Relaxed crystal structures

Cs2LiRhCl6 (P-3m1), relaxed in r2SCAN+rVV10:
{"group": "P-3m1", "cell": {"a": 7.099, "c": 5.966}, "sites": [["Cs", "2d", "1/3", "2/3", 0.2467], ["Li", "1a", 0, 0, 0], ["Rh", "1b", 0, 0, 0.5], ["Cl", "6i", 0.1561, 0.8439, 0.73]]}

Cs2LiRhCl6 (Fm-3m), relaxed in r2SCAN+rVV10:
{"group": "Fm-3m", "cell": {"a": 9.999}, "sites": [["Cs", "8c", 0.25, 0.25, 0.25], ["Li", "4b", 0.5, 0.5, 0.5], ["Rh", "4a", 0, 0, 0], ["Cl", "24e", 0.2368, 0, 0]]}

Cs2KRhF6 (Fm-3m), relaxed in r2SCAN+rVV10:
{"group": "Fm-3m", "cell": {"a": 8.985}, "sites": [["Cs", "8c", 0.25, 0.25, 0.25], ["K", "4b", 0.5, 0.5, 0.5], ["Rh", "4a", 0, 0, 0], ["F", "24e", 0.2208, 0, 0]]}

Cs2NaRhF6 (Fm-3m), relaxed in r2SCAN+rVV10:
{"group": "Fm-3m", "cell": {"a": 8.651}, "sites": [["Cs", "8c", 0.25, 0.25, 0.25], ["Na", "4b", 0.5, 0.5, 0.5], ["Rh", "4a", 0, 0, 0], ["F", "24e", 0.2309, 0, 0]]}

Cs2NaRhF6 (Fm-3m), relaxed in PBEsol:
{"group": "Fm-3m", "cell": {"a": 8.695}, "sites": [["Cs", "8c", 0.25, 0.25, 0.25], ["Na", "4b", 0.5, 0.5, 0.5], ["Rh", "4a", 0, 0, 0], ["F", "24e", 0.2291, 0, 0]]}

Cs2LiRhF6 (P-3m1), relaxed in r2SCAN+rVV10:
{"group": "P-3m1", "cell": {"a": 6.14, "c": 5.083}, "sites": [["Cs", "2d", "1/3", "2/3", 0.2378], ["Li", "1a", 0, 0, 0], ["Rh", "1b", 0, 0, 0.5], ["F", "6i", 0.1453, 0.8547, 0.7447]]}

Cs2AgRhCl6 (Fm-3m), relaxed in r2SCAN+rVV10:
{"group": "Fm-3m", "cell": {"a": 10.092}, "sites": [["Cs", "8c", 0.25, 0.25, 0.25], ["Ag", "4b", 0.5, 0.5, 0.5], ["Rh", "4a", 0, 0, 0], ["Cl", "24e", 0.2353, 0, 0]]}

CsRhSe2 (R-3m), relaxed in r2SCAN+rVV10:
{"group": "R-3m", "cell": {"a": 3.893, "c": 22.898}, "sites": [["Cs", "3a", 0, 0, 0], ["Rh", "3b", 0, 0, 0.5], ["Se", "6c", 0, 0, 0.2182]]}

CsRhSeS (R3m), relaxed in r2SCAN+rVV10:
{"group": "R3m", "cell": {"a": 3.809, "c": 22.5}, "sites": [["Cs", "3a", 0, 0, 0], ["Rh", "3a", 0, 0, 0.4909], ["Se", "3a", 0, 0, 0.2112], ["S", "3a", 0, 0, 0.7757]]}

Cs2LiRhF6 (Fm-3m), relaxed in r2SCAN+rVV10:
{"group": "Fm-3m", "cell": {"a": 8.481}, "sites": [["Cs", "8c", 0.25, 0.25, 0.25], ["Li", "4b", 0.5, 0.5, 0.5], ["Rh", "4a", 0, 0, 0], ["F", "24e", 0.2369, 0, 0]]}

Cs2NaRhF6 (R-3m), relaxed in r2SCAN+rVV10:
{"group": "R-3m", "cell": {"a": 6.199, "c": 30.28}, "sites": [["Cs", "6c", 0, 0, 0.1276], ["Cs", "6c", 0, 0, 0.2842], ["Na", "6c", 0, 0, 0.4048], ["Rh", "3a", 0, 0, 0], ["Rh", "3b", 0, 0, 0.5], ["F", "18h", 0.1474, 0.8526, 0.4602], ["F", "18h", 0.1807, 0.8193, 0.6295]]}

Cs2NaRhF6 (P63mc), relaxed in r2SCAN+rVV10:
{"group": "P6_3mc", "cell": {"a": 6.185, "c": 10.174}, "sites": [["Cs", "2a", 0, 0, 0.51], ["Cs", "2b", "1/3", "2/3", 0.2683], ["Na", "2b", "1/3", "2/3", 0.9193], ["Rh", "2b", "1/3", "2/3", 0.6375], ["F", "6c", 0.1852, 0.8148, 0.7543], ["F", "6c", 0.4861, 0.5139, 0.525]]}
